Relaxed structures from a DFT study of the fcc Cu(111) / 6.8 O atoms per nm² / hcp Ru(0001) junction

They can include metastable forms and reference structures, such as a clean host or a free molecule. Learned potentials proposed many of the starting structures, and made any amorphous part.

The stack (Cu64O5Ru60), relaxed in r2SCAN under constraints:
129
Lattice="9.2423 0 0 -4.6212 8.0041 0 0 0 33" pbc="T T F"
Cu 5.332 0.205 6.5
Cu 2.844 0.821 6.5
Cu 0.355 1.437 6.5
Cu 7.109 2.052 6.5
Cu 4.621 2.668 6.5
Cu 2.133 3.284 6.5
Cu -0.355 3.899 6.5
Cu 6.399 4.515 6.5
Cu 3.91 5.131 6.5
Cu 1.422 5.747 6.5
Cu -1.066 6.362 6.5
Cu -3.555 6.978 6.5
Cu 3.199 7.594 6.5
Cu 1.422 0.41 8.544
Cu 8.176 1.026 8.544
Cu 5.688 1.642 8.544
Cu 3.199 2.258 8.544
Cu 0.711 2.873 8.544
Cu -1.777 3.489 8.544
Cu 4.977 4.105 8.544
Cu 2.488 4.72 8.544
Cu 0 5.336 8.544
Cu -2.488 5.952 8.544
Cu 4.266 6.567 8.544
Cu 1.777 7.183 8.544
Cu -0.711 7.799 8.544
Cu 3.561 3.706 10.547
Cu 6.748 0.595 10.595
Cu 4.256 1.219 10.567
Cu 1.774 1.832 10.579
Cu -0.683 2.457 10.57
Cu 6.057 3.071 10.553
Cu 1.074 4.322 10.553
Cu -1.425 4.928 10.575
Cu 5.326 5.552 10.582
Cu 2.832 6.178 10.597
Cu 0.322 6.767 10.586
Cu -2.152 7.361 10.606
Cu 4.606 7.992 10.633
Cu 4.634 2.703 12.54
Cu 5.287 0.148 12.62
Cu 2.827 0.765 12.606
Cu 7.189 2.043 12.569
Cu 2.124 3.297 12.559
Cu -0.301 3.924 12.583
Cu 6.381 4.54 12.585
Cu 3.918 5.161 12.603
Cu 1.385 5.777 12.619
Cu 0.371 1.442 12.681
Cu -1.121 6.346 12.724
Cu -3.588 6.949 12.73
Cu 3.173 7.58 12.765
Cu 5.715 1.615 14.397
Cu 3.221 2.184 14.434
Cu -1.786 3.609 14.45
Cu 2.544 4.824 14.495
Cu 1.462 0.319 14.677
Cu 5.035 4.243 14.66
Cu -0.038 5.426 14.694
Cu 8.213 0.952 14.768
Cu 1.763 7.212 14.904
Cu -0.677 7.798 14.892
Cu -2.481 5.972 15.01
Cu 4.257 6.61 14.995
O 3.741 3.184 16.017
O 1.361 4.514 16.038
O 1.43 1.75 16.052
O -0.943 3.098 16.076
O 6.007 1.851 16.247
Ru 0.615 0.398 17.305
Ru 5.235 0.371 17.317
Ru -1.715 4.556 17.282
Ru 5.298 5.825 17.338
Ru 0.639 5.88 17.326
Ru -1.637 7.112 17.337
Ru 3.01 7.154 17.346
Ru 2.977 1.767 17.362
Ru 7.609 1.773 17.414
Ru 0.633 3.131 17.354
Ru 5.223 3.217 17.43
Ru 2.986 4.54 17.35
Ru 3.746 0.472 19.446
Ru -0.88 5.804 19.442
Ru -3.198 7.149 19.45
Ru 8.368 0.467 19.464
Ru 1.427 1.809 19.489
Ru 6.045 1.807 19.515
Ru -0.879 3.144 19.513
Ru 3.723 3.144 19.515
Ru 1.424 4.475 19.469
Ru 6.068 4.483 19.455
Ru 3.734 5.813 19.472
Ru 1.422 7.147 19.454
Ru 0.663 0.472 21.629
Ru 5.28 0.464 21.624
Ru 7.592 1.806 21.645
Ru 0.657 3.144 21.647
Ru 5.275 3.146 21.644
Ru -1.652 4.48 21.643
Ru 2.97 4.482 21.637
Ru 0.664 5.814 21.628
Ru 5.287 5.813 21.619
Ru -1.644 7.138 21.621
Ru 2.976 7.143 21.643
Ru 2.968 1.798 21.656
Ru 3.736 0.474 23.775
Ru 8.357 0.474 23.775
Ru 1.426 1.808 23.775
Ru 6.047 1.808 23.775
Ru -0.885 3.142 23.775
Ru 3.736 3.142 23.775
Ru 1.426 4.476 23.775
Ru 6.047 4.476 23.775
Ru -0.885 5.81 23.775
Ru 3.736 5.81 23.775
Ru -3.195 7.144 23.775
Ru 1.426 7.144 23.775
Ru 0.655 0.474 25.922
Ru 5.277 0.474 25.922
Ru 2.966 1.808 25.922
Ru 7.587 1.808 25.922
Ru 0.655 3.142 25.922
Ru 5.277 3.142 25.922
Ru -1.655 4.476 25.922
Ru 2.966 4.476 25.922
Ru 0.655 5.81 25.922
Ru 5.277 5.81 25.922
Ru -1.655 7.144 25.922
Ru 2.966 7.144 25.922

The stack (Cu64O5Ru59), relaxed in r2SCAN under constraints:
128
Lattice="9.2423 0 0 -4.6212 8.0041 0 0 0 33" pbc="T T F"
Cu 5.332 0.205 6.5
Cu 2.844 0.821 6.5
Cu 0.355 1.437 6.5
Cu 7.109 2.052 6.5
Cu 4.621 2.668 6.5
Cu 2.133 3.284 6.5
Cu -0.355 3.899 6.5
Cu 6.399 4.515 6.5
Cu 3.91 5.131 6.5
Cu 1.422 5.747 6.5
Cu -1.066 6.362 6.5
Cu -3.555 6.978 6.5
Cu 3.199 7.594 6.5
Cu 1.422 0.41 8.544
Cu 8.176 1.026 8.544
Cu 5.688 1.642 8.544
Cu 3.199 2.258 8.544
Cu 0.711 2.873 8.544
Cu -1.777 3.489 8.544
Cu 4.977 4.105 8.544
Cu 2.488 4.72 8.544
Cu 0 5.336 8.544
Cu -2.488 5.952 8.544
Cu 4.266 6.567 8.544
Cu 1.777 7.183 8.544
Cu -0.711 7.799 8.544
Cu 0.018 0.008 10.586
Cu 6.76 0.603 10.581
Cu 4.261 1.228 10.556
Cu 1.771 1.853 10.589
Cu -0.711 2.457 10.597
Cu 6.041 3.049 10.579
Cu 3.542 3.701 10.586
Cu 1.048 4.317 10.581
Cu -1.429 4.909 10.581
Cu 5.326 5.521 10.578
Cu 2.858 6.153 10.581
Cu 0.364 6.776 10.56
Cu -2.129 7.378 10.566
Cu 5.319 0.234 12.607
Cu 2.823 0.807 12.591
Cu 4.591 2.669 12.597
Cu 2.077 3.324 12.623
Cu 6.374 4.429 12.605
Cu 1.447 5.766 12.596
Cu -1.034 6.354 12.588
Cu -3.533 6.958 12.595
Cu 3.265 7.611 12.613
Cu 0.379 1.443 12.69
Cu 7.135 2.022 12.656
Cu -0.378 3.882 12.662
Cu 3.913 5.118 12.665
Cu 3.103 2.365 14.529
Cu -2.479 5.765 14.489
Cu 1.889 7.232 14.539
Cu 5.672 1.79 14.638
Cu 0.146 5.288 14.628
Cu -0.749 7.797 14.598
Cu 4.263 6.492 14.675
Cu 8.162 1.074 14.772
Cu 0.678 2.883 14.796
Cu -1.737 3.447 14.807
Cu 4.956 4.097 14.803
Cu 2.51 4.75 14.799
O -3.816 7.777 15.648
O 3.159 1.094 15.955
O -1.453 6.442 15.968
O 0.791 7.758 16.046
Ru 1.488 1.167 16.996
Ru 3.977 2.519 17.034
Ru 1.698 6.314 17.031
Ru -3.133 6.363 17.031
Ru 6.353 1.147 17.058
Ru -0.712 2.452 17.11
Ru 6.224 3.716 17.116
Ru 1.594 3.773 17.114
Ru -0.691 4.972 17.065
Ru 3.912 5.053 17.12
Ru 3.979 7.76 17.135
O -0.712 7.753 18.083
Ru 0.078 1.088 19.211
Ru 4.725 1.128 19.192
Ru 2.391 2.43 19.195
Ru 7.002 2.417 19.215
Ru 4.701 3.75 19.219
Ru 0.085 3.751 19.211
Ru -2.239 5.065 19.213
Ru 2.382 5.084 19.22
Ru 0.104 6.372 19.192
Ru 4.694 6.411 19.221
Ru 2.384 7.745 19.214
Ru -2.302 7.752 19.204
Ru 1.619 1.087 21.346
Ru 6.242 1.082 21.36
Ru -0.691 2.417 21.371
Ru 3.936 2.414 21.358
Ru 1.621 3.748 21.387
Ru 6.239 3.748 21.389
Ru -0.687 5.082 21.358
Ru 3.929 5.079 21.381
Ru -3.003 6.415 21.352
Ru 1.619 6.412 21.362
Ru -0.689 7.75 21.396
Ru 3.932 7.751 21.387
Ru 0.078 1.08 23.512
Ru 4.699 1.08 23.512
Ru 2.388 2.414 23.512
Ru 7.009 2.414 23.512
Ru 0.078 3.748 23.512
Ru 4.699 3.748 23.512
Ru -2.233 5.082 23.512
Ru 2.388 5.082 23.512
Ru 0.078 6.416 23.512
Ru 4.699 6.416 23.512
Ru -2.233 7.75 23.512
Ru 2.388 7.75 23.512
Ru 1.618 1.08 25.658
Ru 6.239 1.08 25.658
Ru -0.692 2.414 25.658
Ru 3.929 2.414 25.658
Ru 1.618 3.748 25.658
Ru 6.239 3.748 25.658
Ru -0.692 5.082 25.658
Ru 3.929 5.082 25.658
Ru -3.003 6.416 25.658
Ru 1.618 6.416 25.658
Ru -0.692 7.75 25.658
Ru 3.929 7.75 25.658

The stack (Cu65O5Ru60), relaxed in r2SCAN under constraints:
130
Lattice="9.2423 0 0 -4.6212 8.0041 0 0 0 33" pbc="T T F"
Cu 5.332 0.205 6.5
Cu 2.844 0.821 6.5
Cu 0.355 1.437 6.5
Cu 7.109 2.052 6.5
Cu 4.621 2.668 6.5
Cu 2.133 3.284 6.5
Cu -0.355 3.899 6.5
Cu 6.399 4.515 6.5
Cu 3.91 5.131 6.5
Cu 1.422 5.747 6.5
Cu -1.066 6.362 6.5
Cu -3.555 6.978 6.5
Cu 3.199 7.594 6.5
Cu 1.422 0.41 8.544
Cu 8.176 1.026 8.544
Cu 5.688 1.642 8.544
Cu 3.199 2.258 8.544
Cu 0.711 2.873 8.544
Cu -1.777 3.489 8.544
Cu 4.977 4.105 8.544
Cu 2.488 4.72 8.544
Cu 0 5.336 8.544
Cu -2.488 5.952 8.544
Cu 4.266 6.567 8.544
Cu 1.777 7.183 8.544
Cu -0.711 7.799 8.544
Cu 6.77 0.631 10.586
Cu 4.282 1.254 10.572
Cu 1.759 1.853 10.551
Cu -0.749 2.465 10.573
Cu 3.557 3.665 10.589
Cu 1.053 4.306 10.577
Cu -1.452 4.932 10.586
Cu 5.341 5.509 10.575
Cu 2.845 6.147 10.578
Cu 0.355 6.778 10.577
Cu -2.123 7.394 10.552
Cu 4.617 7.985 10.552
Cu 6.039 3.076 10.681
Cu 2.856 0.879 12.543
Cu 0.289 1.425 12.546
Cu -3.521 6.933 12.547
Cu 5.36 0.255 12.582
Cu 2.135 3.267 12.619
Cu -0.424 3.904 12.584
Cu 3.93 5.076 12.588
Cu 1.414 5.744 12.607
Cu -1.092 6.361 12.616
Cu 3.202 7.61 12.617
Cu 7.09 2.069 12.801
Cu 4.636 2.671 12.799
Cu 6.385 4.496 12.801
Cu 1.416 0.413 14.401
Cu 0.594 2.843 14.473
Cu 4.339 6.492 14.476
Cu -0.692 7.907 14.468
Cu 2.572 4.711 14.58
Cu -0.065 5.262 14.578
Cu 1.73 7.266 14.572
Cu 8.092 1.064 14.821
Cu 3.262 2.304 14.82
Cu -2.493 5.871 14.825
Cu 5.639 1.667 15.056
Cu -1.787 3.443 15.062
Cu 5.009 4.131 15.057
O 1.408 5.761 16.074
O 1.377 3.079 16.211
O -0.899 7.139 16.213
O 3.749 7.079 16.207
O 1.407 0.43 16.296
Ru 4.551 0.527 17.427
Ru 6.81 1.777 17.428
Ru -0.25 3.098 17.423
Ru 4.497 3.079 17.426
Ru -2.461 4.43 17.427
Ru 4.545 5.662 17.422
Ru -0.173 0.439 17.52
Ru 2.209 1.79 17.521
Ru 2.201 4.427 17.477
Ru -0.146 5.746 17.475
Ru -2.434 7.058 17.517
Ru 2.169 7.118 17.474
Ru 6.025 0.429 19.547
Ru -0.899 4.423 19.546
Ru 3.726 4.435 19.546
Ru 1.411 0.427 19.624
Ru 3.733 1.75 19.568
Ru -0.897 1.777 19.567
Ru 1.41 3.1 19.644
Ru 6.031 3.095 19.579
Ru -3.226 5.759 19.564
Ru 1.41 5.764 19.588
Ru -0.897 7.095 19.642
Ru 3.717 7.093 19.643
Ru 6.797 1.76 21.734
Ru 4.487 3.096 21.733
Ru -2.443 4.429 21.734
Ru -0.141 0.424 21.759
Ru 4.494 0.435 21.763
Ru 2.178 1.768 21.76
Ru -0.145 3.096 21.761
Ru 2.176 4.428 21.757
Ru -0.134 5.765 21.758
Ru 4.492 5.753 21.762
Ru -2.439 7.092 21.759
Ru 2.178 7.097 21.756
Ru 1.411 0.427 23.891
Ru 6.032 0.427 23.891
Ru -0.899 1.761 23.891
Ru 3.722 1.761 23.891
Ru 1.411 3.095 23.891
Ru 6.032 3.095 23.891
Ru -0.899 4.429 23.891
Ru 3.722 4.429 23.891
Ru -3.21 5.763 23.891
Ru 1.411 5.763 23.891
Ru -0.899 7.097 23.891
Ru 3.722 7.097 23.891
Ru -0.129 0.427 26.037
Ru 4.492 0.427 26.037
Ru 2.182 1.761 26.037
Ru 6.803 1.761 26.037
Ru -0.129 3.095 26.037
Ru 4.492 3.095 26.037
Ru -2.44 4.429 26.037
Ru 2.182 4.429 26.037
Ru -0.129 5.763 26.037
Ru 4.492 5.763 26.037
Ru -2.44 7.097 26.037
Ru 2.182 7.097 26.037

The stack (Cu63O5Ru59), relaxed in r2SCAN under constraints:
127
Lattice="9.2423 0 0 -4.6212 8.0041 0 0 0 33" pbc="T T F"
Cu 5.332 0.205 6.5
Cu 2.844 0.821 6.5
Cu 0.355 1.437 6.5
Cu 7.109 2.052 6.5
Cu 4.621 2.668 6.5
Cu 2.133 3.284 6.5
Cu -0.355 3.899 6.5
Cu 6.399 4.515 6.5
Cu 3.91 5.131 6.5
Cu 1.422 5.747 6.5
Cu -1.066 6.362 6.5
Cu -3.555 6.978 6.5
Cu 3.199 7.594 6.5
Cu 1.422 0.41 8.544
Cu 8.176 1.026 8.544
Cu 5.688 1.642 8.544
Cu 3.199 2.258 8.544
Cu 0.711 2.873 8.544
Cu -1.777 3.489 8.544
Cu 4.977 4.105 8.544
Cu 2.488 4.72 8.544
Cu 0 5.336 8.544
Cu -2.488 5.952 8.544
Cu 4.266 6.567 8.544
Cu 1.777 7.183 8.544
Cu -0.711 7.799 8.544
Cu 3.545 3.684 10.548
Cu 6.751 0.603 10.58
Cu 4.254 1.21 10.571
Cu 1.767 1.838 10.562
Cu -0.7 2.453 10.587
Cu 6.053 3.072 10.571
Cu 1.075 4.298 10.59
Cu -1.408 4.917 10.584
Cu 5.33 5.519 10.569
Cu 2.832 6.145 10.58
Cu 0.342 6.76 10.604
Cu -2.144 7.351 10.593
Cu 4.623 7.979 10.59
Cu 5.215 0.197 12.633
Cu 2.815 0.779 12.592
Cu 0.39 1.371 12.627
Cu 7.135 2.113 12.608
Cu 4.609 2.674 12.558
Cu 2.165 3.246 12.634
Cu -0.331 3.892 12.642
Cu 6.446 4.512 12.608
Cu 3.874 5.115 12.595
Cu 3.243 7.508 12.628
Cu 1.375 5.732 12.656
Cu -1.076 6.355 12.701
Cu -3.561 6.892 12.657
O 6.697 0.628 13.8
Cu 5.046 4.184 14.495
Cu 3.334 2.087 14.588
Cu 0.685 2.802 14.584
Cu 1.521 0.176 14.66
Cu -1.693 3.497 14.706
Cu 2.398 4.745 14.654
Cu 0.01 5.281 14.801
Cu -2.411 5.879 14.802
Cu 4.278 6.494 14.813
Cu 8.392 0.903 14.86
Cu 1.757 7.097 14.913
O 4.083 0.695 15.762
O 6.314 2.267 15.819
O 3.96 3.511 15.943
O 1.829 2.225 16.076
Ru 5.562 0.832 17.032
Ru -1.396 7.484 16.974
Ru 0.885 0.858 17.084
Ru 7.865 2.231 17.086
Ru 0.922 3.632 17.094
Ru 5.572 3.605 17.105
Ru -1.345 4.937 17.068
Ru 3.256 4.94 17.116
Ru 0.962 6.17 17.122
Ru 5.595 6.276 17.093
Ru 3.263 7.528 17.107
Ru 4.027 0.921 19.22
Ru 8.638 0.902 19.177
Ru 1.739 2.231 19.236
Ru 6.32 2.227 19.224
Ru 4.022 3.544 19.235
Ru -0.594 3.564 19.168
Ru 1.732 4.884 19.196
Ru 6.34 4.911 19.18
Ru -0.609 6.246 19.182
Ru 4.026 6.247 19.216
Ru -2.881 7.594 19.155
Ru 1.706 7.575 19.179
Ru 0.941 0.902 21.35
Ru 3.253 2.231 21.347
Ru 0.94 3.564 21.345
Ru -1.357 4.904 21.341
Ru 0.948 6.232 21.347
Ru 5.577 6.242 21.346
Ru -1.361 7.569 21.341
Ru 5.563 0.894 21.355
Ru 7.873 2.236 21.356
Ru 5.57 3.573 21.357
Ru 3.265 4.904 21.354
Ru 3.259 7.569 21.353
Ru 4.025 0.897 23.491
Ru 8.646 0.897 23.491
Ru 1.714 2.231 23.491
Ru 6.335 2.231 23.491
Ru -0.596 3.565 23.491
Ru 4.025 3.565 23.491
Ru 1.714 4.899 23.491
Ru 6.335 4.899 23.491
Ru -0.596 6.233 23.491
Ru 4.025 6.233 23.491
Ru -2.907 7.567 23.491
Ru 1.714 7.567 23.491
Ru 0.944 0.897 25.638
Ru 5.565 0.897 25.638
Ru 3.255 2.231 25.638
Ru 7.876 2.231 25.638
Ru 0.944 3.565 25.638
Ru 5.565 3.565 25.638
Ru -1.367 4.899 25.638
Ru 3.255 4.899 25.638
Ru 0.944 6.233 25.638
Ru 5.565 6.233 25.638
Ru -1.367 7.567 25.638
Ru 3.255 7.567 25.638

The stack (Cu65O5Ru60), relaxed in r2SCAN under constraints:
130
Lattice="9.2423 0 0 -4.6212 8.0041 0 0 0 33" pbc="T T F"
Cu 5.332 0.205 6.5
Cu 2.844 0.821 6.5
Cu 0.355 1.437 6.5
Cu 7.109 2.052 6.5
Cu 4.621 2.668 6.5
Cu 2.133 3.284 6.5
Cu -0.355 3.899 6.5
Cu 6.399 4.515 6.5
Cu 3.91 5.131 6.5
Cu 1.422 5.747 6.5
Cu -1.066 6.362 6.5
Cu -3.555 6.978 6.5
Cu 3.199 7.594 6.5
Cu 1.422 0.41 8.544
Cu 8.176 1.026 8.544
Cu 5.688 1.642 8.544
Cu 3.199 2.258 8.544
Cu 0.711 2.873 8.544
Cu -1.777 3.489 8.544
Cu 4.977 4.105 8.544
Cu 2.488 4.72 8.544
Cu 0 5.336 8.544
Cu -2.488 5.952 8.544
Cu 4.266 6.567 8.544
Cu 1.777 7.183 8.544
Cu -0.711 7.799 8.544
Cu 6.065 3.086 10.543
Cu 3.567 3.707 10.539
Cu 6.744 0.602 10.583
Cu 4.266 1.21 10.57
Cu 1.801 1.835 10.559
Cu -0.683 2.455 10.553
Cu 1.065 4.323 10.569
Cu -1.423 4.935 10.584
Cu 5.32 5.55 10.598
Cu 2.81 6.157 10.601
Cu 0.329 6.756 10.623
Cu -2.154 7.358 10.623
Cu 4.613 7.979 10.607
Cu 7.161 2.087 12.545
Cu 4.66 2.689 12.523
Cu 2.171 3.331 12.54
Cu 5.318 0.163 12.648
Cu 2.843 0.75 12.621
Cu 0.433 1.419 12.582
Cu -0.362 3.932 12.588
Cu 6.415 4.542 12.61
Cu 3.875 5.168 12.622
Cu 1.358 5.756 12.732
Cu 3.155 7.549 12.665
Cu -1.101 6.323 12.771
Cu -3.592 6.94 12.773
Cu 3.234 2.266 14.418
Cu 8.223 1.027 14.451
Cu 5.771 1.614 14.463
Cu 0.728 2.999 14.457
Cu 5.021 4.215 14.512
Cu -1.701 3.652 14.66
Cu 2.456 4.85 14.68
Cu 1.451 0.336 14.77
Cu -0.661 7.715 14.75
Cu 4.251 6.629 14.943
Cu -2.518 6.004 15.048
Cu 1.812 7.214 14.955
Cu 0.004 5.384 15.074
O 3.829 1.292 16.119
O 6.189 2.677 16.07
O 3.819 4.011 16.14
O 1.491 2.656 16.193
O -0.784 1.362 16.303
Ru 5.409 1.293 17.436
Ru 5.443 4.05 17.426
Ru 0.719 4.084 17.385
Ru -1.498 5.343 17.416
Ru 3.076 5.408 17.388
Ru 0.801 6.636 17.407
Ru -3.791 6.672 17.411
Ru -1.566 7.923 17.394
Ru 3.054 7.897 17.387
Ru 0.805 1.288 17.491
Ru -1.575 2.73 17.496
Ru 3.066 2.658 17.501
Ru -0.74 4.001 19.537
Ru -3.069 5.334 19.545
Ru 1.561 5.329 19.518
Ru -0.757 6.667 19.529
Ru 3.862 6.666 19.522
Ru -3.058 7.988 19.541
Ru 1.565 7.997 19.517
Ru -0.756 1.328 19.591
Ru 3.869 1.322 19.574
Ru 1.551 2.663 19.606
Ru 6.164 2.664 19.585
Ru 3.869 4.004 19.557
Ru 0.786 1.325 21.724
Ru 5.408 1.32 21.735
Ru -1.529 2.666 21.724
Ru 3.097 2.666 21.728
Ru 0.785 4.004 21.724
Ru 5.411 4.002 21.714
Ru -1.518 5.335 21.698
Ru 3.103 5.337 21.706
Ru -3.829 6.664 21.723
Ru 0.796 6.661 21.699
Ru -1.52 7.996 21.709
Ru 3.097 7.988 21.701
Ru -0.757 1.329 23.854
Ru 3.864 1.329 23.854
Ru 1.554 2.663 23.854
Ru 6.175 2.663 23.854
Ru -0.757 3.997 23.854
Ru 3.864 3.997 23.854
Ru -3.068 5.331 23.854
Ru 1.554 5.331 23.854
Ru -0.757 6.665 23.854
Ru 3.864 6.665 23.854
Ru -3.068 7.999 23.854
Ru 1.554 7.999 23.854
Ru 0.783 1.329 26.001
Ru 5.405 1.329 26.001
Ru -1.527 2.663 26.001
Ru 3.094 2.663 26.001
Ru 0.783 3.997 26.001
Ru 5.405 3.997 26.001
Ru -1.527 5.331 26.001
Ru 3.094 5.331 26.001
Ru -3.838 6.665 26.001
Ru 0.783 6.665 26.001
Ru -1.527 7.999 26.001
Ru 3.094 7.999 26.001

One of the parted halves (O5Ru60), relaxed in r2SCAN with the first 24 atoms held:
65
Lattice="9.2423 0 0 -4.6212 8.0041 0 0 0 33" pbc="T T F"
Ru 4.149 0.511 23.6
Ru 8.77 0.511 23.6
Ru 1.839 1.845 23.6
Ru 6.46 1.845 23.6
Ru -0.472 3.179 23.6
Ru 4.149 3.179 23.6
Ru 1.839 4.513 23.6
Ru 6.46 4.513 23.6
Ru -0.472 5.847 23.6
Ru 4.149 5.847 23.6
Ru -2.782 7.181 23.6
Ru 1.839 7.181 23.6
Ru 1.069 0.511 25.746
Ru 5.69 0.511 25.746
Ru 3.379 1.845 25.746
Ru 8 1.845 25.746
Ru 1.069 3.179 25.746
Ru 5.69 3.179 25.746
Ru -1.242 4.513 25.746
Ru 3.379 4.513 25.746
Ru 1.069 5.847 25.746
Ru 5.69 5.847 25.746
Ru -1.242 7.181 25.746
Ru 3.379 7.181 25.746
O 4.119 0.418 15.889
O 1.938 4.496 15.887
O 1.763 1.77 15.969
O 6.454 4.529 15.993
O 1.948 7.211 15.967
Ru 5.705 0.581 17.114
Ru 3.43 1.837 17.119
Ru 1.007 3.208 17.116
Ru 1.055 5.802 17.117
Ru 1.005 0.437 17.18
Ru 5.664 3.147 17.179
Ru -1.194 4.521 17.178
Ru 3.399 4.491 17.2
Ru 5.652 5.92 17.172
Ru -1.23 7.155 17.201
Ru 3.482 7.202 17.181
Ru 8.004 1.842 17.275
Ru 4.158 0.521 19.308
Ru 8.774 0.506 19.297
Ru 6.442 1.844 19.275
Ru 1.841 1.86 19.303
Ru -0.461 3.194 19.277
Ru 4.154 3.167 19.266
Ru 1.827 4.513 19.308
Ru -0.463 5.837 19.267
Ru 4.159 5.852 19.271
Ru -2.789 7.177 19.273
Ru 1.824 7.187 19.303
Ru 6.462 4.509 19.353
Ru 5.694 0.514 21.444
Ru 1.071 3.181 21.445
Ru 5.691 5.854 21.443
Ru 1.072 0.512 21.451
Ru 3.386 1.844 21.458
Ru 8.004 1.848 21.498
Ru 5.688 3.179 21.473
Ru -1.234 4.519 21.471
Ru 3.383 4.51 21.489
Ru 1.074 5.844 21.46
Ru -1.234 7.181 21.489
Ru 3.383 7.184 21.45

One of the parted halves (Cu63O), relaxed in r2SCAN with the first 26 atoms held:
64
Lattice="9.2423 0 0 -4.6212 8.0041 0 0 0 33" pbc="T T F"
Cu 5.332 0.205 6.5
Cu 2.844 0.821 6.5
Cu 0.355 1.437 6.5
Cu 7.109 2.052 6.5
Cu 4.621 2.668 6.5
Cu 2.133 3.284 6.5
Cu -0.355 3.899 6.5
Cu 6.399 4.515 6.5
Cu 3.91 5.131 6.5
Cu 1.422 5.747 6.5
Cu -1.066 6.362 6.5
Cu -3.555 6.978 6.5
Cu 3.199 7.594 6.5
Cu 1.422 0.41 8.544
Cu 8.176 1.026 8.544
Cu 5.688 1.642 8.544
Cu 3.199 2.258 8.544
Cu 0.711 2.873 8.544
Cu -1.777 3.489 8.544
Cu 4.977 4.105 8.544
Cu 2.488 4.72 8.544
Cu 0 5.336 8.544
Cu -2.488 5.952 8.544
Cu 4.266 6.567 8.544
Cu 1.777 7.183 8.544
Cu -0.711 7.799 8.544
Cu 6.746 0.622 10.57
Cu 4.256 1.233 10.58
Cu 1.775 1.846 10.572
Cu -0.72 2.456 10.581
Cu 6.046 3.078 10.591
Cu 3.551 3.695 10.577
Cu 1.057 4.297 10.572
Cu -1.428 4.922 10.589
Cu 5.341 5.537 10.576
Cu 2.838 6.157 10.57
Cu 0.344 6.776 10.569
Cu -2.137 7.386 10.583
Cu -4.612 7.992 10.583
Cu 5.34 0.222 12.604
Cu 2.837 0.822 12.621
Cu 0.339 1.44 12.592
Cu 4.63 2.672 12.611
Cu 2.151 3.269 12.614
Cu -0.398 3.888 12.629
Cu 3.926 5.146 12.596
Cu 1.413 5.741 12.566
Cu -1.094 6.339 12.619
Cu -3.524 6.942 12.649
Cu 3.191 7.606 12.575
Cu 7.103 2.081 12.658
Cu 6.397 4.522 12.67
Cu 1.389 0.443 14.581
Cu 8.187 0.972 14.583
Cu 0.724 2.864 14.57
Cu 4.85 4.179 14.626
Cu 2.441 4.756 14.592
Cu 0.07 5.35 14.551
Cu 4.229 6.587 14.574
Cu 1.78 7.176 14.599
Cu -0.724 7.748 14.56
Cu 5.735 1.549 14.696
Cu 3.15 2.196 14.758
O 4.71 2.7 15.728

One of the parted halves (O4Ru60), relaxed in r2SCAN with the first 24 atoms held:
64
Lattice="9.2423 0 0 -4.6212 8.0041 0 0 0 33" pbc="T T F"
Ru 4.149 0.511 23.6
Ru 8.77 0.511 23.6
Ru 1.839 1.845 23.6
Ru 6.46 1.845 23.6
Ru -0.472 3.179 23.6
Ru 4.149 3.179 23.6
Ru 1.839 4.513 23.6
Ru 6.46 4.513 23.6
Ru -0.472 5.847 23.6
Ru 4.149 5.847 23.6
Ru -2.782 7.181 23.6
Ru 1.839 7.181 23.6
Ru 1.069 0.511 25.746
Ru 5.69 0.511 25.746
Ru 3.379 1.845 25.746
Ru 8 1.845 25.746
Ru 1.069 3.179 25.746
Ru 5.69 3.179 25.746
Ru -1.242 4.513 25.746
Ru 3.379 4.513 25.746
Ru 1.069 5.847 25.746
Ru 5.69 5.847 25.746
Ru -1.242 7.181 25.746
Ru 3.379 7.181 25.746
O 0.308 1.834 15.819
O 4.075 3.164 15.942
O 6.505 4.622 15.985
O 1.832 7.148 16.004
Ru 1.057 0.509 17.13
Ru 5.725 3.132 17.123
Ru 5.685 0.534 17.182
Ru 3.397 1.784 17.173
Ru 8.062 1.861 17.212
Ru 0.979 3.193 17.168
Ru 3.347 4.496 17.193
Ru -1.184 4.565 17.171
Ru 1.026 5.75 17.166
Ru 5.652 5.967 17.162
Ru 3.442 7.138 17.165
Ru -1.277 7.252 17.26
Ru 4.161 0.521 19.281
Ru 8.772 0.491 19.286
Ru 1.852 1.841 19.276
Ru 6.439 1.847 19.279
Ru -0.477 3.196 19.288
Ru 4.162 3.177 19.312
Ru 1.841 4.533 19.297
Ru 6.455 4.501 19.323
Ru -0.461 5.839 19.279
Ru 4.154 5.849 19.254
Ru -2.782 7.165 19.322
Ru 1.837 7.183 19.34
Ru 1.072 0.511 21.426
Ru 1.068 3.182 21.449
Ru -1.242 4.517 21.45
Ru 5.699 0.511 21.482
Ru 3.387 1.846 21.45
Ru 8.001 1.845 21.469
Ru 5.698 3.176 21.461
Ru 3.384 4.508 21.493
Ru 1.072 5.844 21.45
Ru 5.688 5.845 21.468
Ru -1.235 7.186 21.489
Ru 3.386 7.171 21.453
